Relaxed structures from a DFT study of aniline adsorbed on bare hexagonal La2O3(0001)

They can include metastable forms and reference structures, such as a clean host or a free molecule. Learned potentials proposed many of the starting structures, and made any amorphous part.

A slab (C6H7La36NO54), relaxed in r2SCAN+rVV10 with the first 45 atoms held:
104
Lattice="11.7859 0 0 -5.893 10.2069 0 0 0 31" pbc="T T F"
O 1.963 1.134 5
O 5.891 1.134 5
O 9.82 1.134 5
O -0.001 4.536 5
O 3.927 4.536 5
O 7.856 4.536 5
O -1.966 7.938 5
O 1.963 7.938 5
O 5.891 7.938 5
La -0.001 2.267 5.603
La 3.928 2.267 5.603
La 7.856 2.267 5.603
La -1.965 5.67 5.603
La 1.963 5.67 5.603
La 5.892 5.67 5.603
La -3.93 9.072 5.603
La -0.001 9.072 5.603
La 3.928 9.072 5.603
O 3.926 0 7.106
O 7.855 0 7.106
O 11.784 0 7.106
O 1.962 3.402 7.106
O 5.891 3.402 7.106
O 9.819 3.402 7.106
O -0.002 6.805 7.106
O 3.926 6.805 7.106
O 7.855 6.805 7.106
La 1.96 1.131 8.585
La 5.888 1.131 8.585
La 9.817 1.131 8.585
La -0.005 4.533 8.585
La 3.924 4.533 8.585
La 7.853 4.533 8.585
La -1.969 7.936 8.585
La 1.96 7.936 8.585
La 5.888 7.936 8.585
O -0.004 2.265 9.241
O 3.924 2.265 9.241
O 7.853 2.265 9.241
O -1.968 5.668 9.241
O 1.96 5.668 9.241
O 5.889 5.668 9.241
O -3.933 9.07 9.241
O -0.004 9.07 9.241
O 3.924 9.07 9.241
O 9.817 1.114 11.035
O -0.037 4.548 10.984
O 7.885 4.549 10.983
O -1.969 7.897 10.989
O 1.978 7.948 11.036
O 5.869 7.948 11.035
O 1.982 1.147 11.086
O 5.865 1.147 11.084
O 3.924 4.503 11.08
La -0.013 2.295 11.685
La 7.859 2.295 11.685
La -1.969 5.663 11.682
La 1.929 5.659 11.673
La 5.918 5.658 11.673
La -3.912 9.051 11.682
La -0.027 9.052 11.682
La 3.924 9.075 11.678
La 3.924 2.262 11.757
O 1.737 3.557 13.137
O 6.109 3.554 13.135
O -1.968 9.932 13.125
O 0.032 0.018 13.218
O 7.813 0.02 13.22
O 9.815 3.36 13.166
O 3.924 6.736 13.228
O 0.046 6.813 13.178
O 7.801 6.811 13.177
La 1.888 1.087 14.645
La 5.956 1.087 14.647
O 3.922 2.259 14.553
La 3.922 4.606 14.6
La 9.815 1.138 14.69
La 0.011 4.53 14.691
La 7.836 4.529 14.691
La 1.948 7.931 14.681
La 5.897 7.93 14.68
La -1.97 7.954 14.69
O -1.97 5.669 15.237
O -0.013 2.253 15.339
O 7.856 2.253 15.343
O -3.953 9.065 15.34
O 0.012 9.066 15.344
O 3.923 9.063 15.266
O 1.967 5.682 15.403
O 5.88 5.68 15.404
H 3.082 5.401 17.239
H 4.797 5.379 17.229
N 3.936 4.943 17.549
C 5.112 2.83 17.639
C 2.696 2.867 17.634
H 1.763 3.421 17.637
H 6.062 3.353 17.646
C 3.915 3.568 17.607
C 3.871 0.751 17.669
H 6.016 0.891 17.726
H 1.729 0.96 17.717
C 5.081 1.443 17.676
C 2.682 1.48 17.672
H -2.038 9.876 17.701

A slab (C6H7La36NO54), relaxed in r2SCAN+rVV10 with the first 45 atoms held:
104
Lattice="11.7859 0 0 -5.893 10.2069 0 0 0 31" pbc="T T F"
O 1.963 1.134 5
O 5.891 1.134 5
O 9.82 1.134 5
O -0.001 4.536 5
O 3.927 4.536 5
O 7.856 4.536 5
O -1.966 7.938 5
O 1.963 7.938 5
O 5.891 7.938 5
La -0.001 2.267 5.603
La 3.928 2.267 5.603
La 7.856 2.267 5.603
La -1.965 5.67 5.603
La 1.963 5.67 5.603
La 5.892 5.67 5.603
La -3.93 9.072 5.603
La -0.001 9.072 5.603
La 3.928 9.072 5.603
O 3.926 0 7.106
O 7.855 0 7.106
O 11.784 0 7.106
O 1.962 3.402 7.106
O 5.891 3.402 7.106
O 9.819 3.402 7.106
O -0.002 6.805 7.106
O 3.926 6.805 7.106
O 7.855 6.805 7.106
La 1.96 1.131 8.585
La 5.888 1.131 8.585
La 9.817 1.131 8.585
La -0.005 4.533 8.585
La 3.924 4.533 8.585
La 7.853 4.533 8.585
La -1.969 7.936 8.585
La 1.96 7.936 8.585
La 5.888 7.936 8.585
O -0.004 2.265 9.241
O 3.924 2.265 9.241
O 7.853 2.265 9.241
O -1.968 5.668 9.241
O 1.96 5.668 9.241
O 5.889 5.668 9.241
O -3.933 9.07 9.241
O -0.004 9.07 9.241
O 3.924 9.07 9.241
O 1.99 1.15 10.985
O 5.856 1.147 10.989
O -0.02 4.545 11.029
O 3.921 4.499 10.988
O 7.873 4.545 11.044
O -1.968 7.917 11.03
O 9.815 1.103 11.081
O 1.981 7.949 11.078
O 5.862 7.95 11.08
La 0.02 2.259 11.675
La 3.924 2.267 11.676
La 7.823 2.255 11.681
La 5.864 5.649 11.68
La -1.961 5.672 11.681
La 1.977 5.652 11.683
La -3.927 9.096 11.674
La -0.011 9.094 11.683
La 3.919 9.068 11.758
O 0.23 0.133 13.138
O 7.629 0.126 13.123
O 3.926 6.547 13.122
O 9.842 3.349 13.227
O 1.908 3.406 13.179
O 5.919 3.421 13.165
O 0.028 6.822 13.212
O 7.816 6.85 13.229
O -1.994 10.158 13.18
La 9.813 1.214 14.634
La 1.887 7.899 14.645
La 5.952 7.894 14.635
O 3.926 9.075 14.583
La 1.952 1.128 14.655
La 5.9 1.125 14.681
La 0 4.525 14.699
La 7.843 4.532 14.686
La 3.922 4.551 14.683
La -1.979 7.947 14.699
O 3.921 2.266 15.233
O 7.857 2.28 15.334
O -1.974 5.667 15.27
O 1.947 5.669 15.339
O 5.899 5.67 15.339
O -0.017 9.062 15.337
O -0.01 2.275 15.408
O -3.933 9.06 15.412
H 0.389 1.182 17.288
H -4.682 9.902 17.266
C 9.808 0.291 17.64
C 3.85 7.718 17.649
C 2.652 8.433 17.64
C 5.073 8.375 17.646
C 2.701 9.827 17.641
C 5.13 9.782 17.634
N 0.44 0.234 17.656
H 7.674 0.194 17.655
H 9.833 1.377 17.69
H 3.83 6.634 17.669
H 5.997 7.805 17.702
H 1.699 7.917 17.687

A slab (C6H7La36NO54), relaxed in r2SCAN+rVV10 with the first 45 atoms held:
104
Lattice="11.7859 0 0 -5.893 10.2069 0 0 0 31" pbc="T T F"
O 1.963 1.134 5
O 5.891 1.134 5
O 9.82 1.134 5
O -0.001 4.536 5
O 3.927 4.536 5
O 7.856 4.536 5
O -1.966 7.938 5
O 1.963 7.938 5
O 5.891 7.938 5
La -0.001 2.267 5.603
La 3.928 2.267 5.603
La 7.856 2.267 5.603
La -1.965 5.67 5.603
La 1.963 5.67 5.603
La 5.892 5.67 5.603
La -3.93 9.072 5.603
La -0.001 9.072 5.603
La 3.928 9.072 5.603
O 3.926 0 7.106
O 7.855 0 7.106
O 11.784 0 7.106
O 1.962 3.402 7.106
O 5.891 3.402 7.106
O 9.819 3.402 7.106
O -0.002 6.805 7.106
O 3.926 6.805 7.106
O 7.855 6.805 7.106
La 1.96 1.131 8.585
La 5.888 1.131 8.585
La 9.817 1.131 8.585
La -0.005 4.533 8.585
La 3.924 4.533 8.585
La 7.853 4.533 8.585
La -1.969 7.936 8.585
La 1.96 7.936 8.585
La 5.888 7.936 8.585
O -0.004 2.265 9.241
O 3.924 2.265 9.241
O 7.853 2.265 9.241
O -1.968 5.668 9.241
O 1.96 5.668 9.241
O 5.889 5.668 9.241
O -3.933 9.07 9.241
O -0.004 9.07 9.241
O 3.924 9.07 9.241
O 5.914 1.149 10.988
O 9.792 1.146 10.99
O 0.012 4.541 11.036
O 3.912 4.541 11.029
O 7.851 4.502 10.988
O 1.962 7.918 11.037
O 1.96 1.104 11.072
O -1.99 7.948 11.078
O 5.912 7.949 11.073
La -0.027 2.254 11.681
La 3.946 2.257 11.682
La 7.854 2.264 11.678
La -1.992 5.647 11.674
La 1.965 5.665 11.676
La 5.907 5.653 11.682
La 0.002 9.101 11.674
La 3.923 9.096 11.682
La -3.935 9.071 11.751
O 4.129 0.111 13.13
O 11.585 0.111 13.125
O 7.857 6.567 13.13
O -1.946 3.418 13.163
O 1.971 3.36 13.215
O 5.855 3.418 13.178
O -0.033 6.818 13.223
O 3.964 6.811 13.215
O 1.954 10.177 13.161
La -1.895 7.893 14.615
La 5.88 1.127 14.677
La 9.829 1.125 14.679
La 1.957 1.204 14.656
La -0.008 4.531 14.67
La 3.933 4.528 14.695
La 7.853 4.544 14.677
La 1.961 7.94 14.669
La 5.824 7.901 14.657
O -3.932 9.069 14.683
O -0.004 2.287 15.328
O 7.857 2.264 15.252
O 1.96 5.668 15.286
O 3.905 9.059 15.325
O 3.917 2.27 15.356
O -1.958 5.649 15.363
O 5.881 5.67 15.355
O 0.019 9.072 15.363
N -1.927 7.933 17.415
H -1.894 6.932 17.543
H -1.053 8.427 17.525
H 3.687 0.35 17.704
H 7.476 6.806 17.702
C -4.318 7.891 17.737
C -3.111 8.599 17.67
C -3.136 9.998 17.738
C 1.543 0.463 17.805
H 1.534 1.548 17.847
H 5.332 8.017 17.847
C 6.262 8.576 17.805
C -5.553 9.969 17.812
H 11.183 0.29 17.851

A slab (C6H7La36NO54), relaxed in r2SCAN+rVV10 with the first 45 atoms held:
104
Lattice="11.7859 0 0 -5.893 10.2069 0 0 0 31" pbc="T T F"
O 1.963 1.134 5
O 5.891 1.134 5
O 9.82 1.134 5
O -0.001 4.536 5
O 3.927 4.536 5
O 7.856 4.536 5
O -1.966 7.938 5
O 1.963 7.938 5
O 5.891 7.938 5
La -0.001 2.267 5.603
La 3.928 2.267 5.603
La 7.856 2.267 5.603
La -1.965 5.67 5.603
La 1.963 5.67 5.603
La 5.892 5.67 5.603
La -3.93 9.072 5.603
La -0.001 9.072 5.603
La 3.928 9.072 5.603
O 3.926 0 7.106
O 7.855 0 7.106
O 11.784 0 7.106
O 1.962 3.402 7.106
O 5.891 3.402 7.106
O 9.819 3.402 7.106
O -0.002 6.805 7.106
O 3.926 6.805 7.106
O 7.855 6.805 7.106
La 1.96 1.131 8.585
La 5.888 1.131 8.585
La 9.817 1.131 8.585
La -0.005 4.533 8.585
La 3.924 4.533 8.585
La 7.853 4.533 8.585
La -1.969 7.936 8.585
La 1.96 7.936 8.585
La 5.888 7.936 8.585
O -0.004 2.265 9.241
O 3.924 2.265 9.241
O 7.853 2.265 9.241
O -1.968 5.668 9.241
O 1.96 5.668 9.241
O 5.889 5.668 9.241
O -3.933 9.07 9.241
O -0.004 9.07 9.241
O 3.924 9.07 9.241
O 9.817 1.114 11.034
O -0.037 4.549 10.983
O 7.886 4.549 10.983
O -1.969 7.897 10.989
O 1.979 7.948 11.035
O 5.87 7.948 11.035
O 1.983 1.147 11.085
O 5.866 1.147 11.085
O 3.924 4.503 11.08
La -0.012 2.295 11.685
La 7.861 2.295 11.685
La -1.968 5.663 11.681
La 1.93 5.659 11.673
La 5.919 5.659 11.673
La -3.911 9.052 11.682
La -0.026 9.051 11.682
La 3.924 9.075 11.678
La 3.924 2.262 11.757
O 1.738 3.555 13.136
O 6.111 3.556 13.136
O -1.969 9.931 13.125
O 0.035 0.019 13.219
O 7.815 0.019 13.219
O 9.818 3.36 13.166
O 3.924 6.736 13.228
O 0.047 6.812 13.177
O 7.802 6.813 13.178
La 1.891 1.086 14.647
La 5.959 1.086 14.646
O 3.925 2.259 14.553
La 3.925 4.607 14.6
La 9.818 1.139 14.69
La 0.012 4.529 14.691
La 7.837 4.529 14.692
La 1.95 7.93 14.681
La 5.899 7.931 14.681
La -1.968 7.954 14.691
O -1.969 5.669 15.237
O -0.01 2.253 15.342
O 7.86 2.253 15.341
O -3.951 9.066 15.344
O 0.015 9.065 15.342
O 3.925 9.063 15.266
O 1.967 5.681 15.404
O 5.881 5.682 15.404
H 3.057 5.39 17.23
H 4.772 5.4 17.237
C 2.723 2.845 17.638
C 5.14 2.863 17.636
H 1.778 3.376 17.644
H 6.077 3.41 17.64
C 3.926 3.573 17.608
N 3.916 4.949 17.55
C 3.948 0.756 17.671
H 1.803 0.914 17.724
H 6.091 0.948 17.721
C 2.743 1.457 17.676
C 5.142 1.476 17.674
H -1.936 9.882 17.703
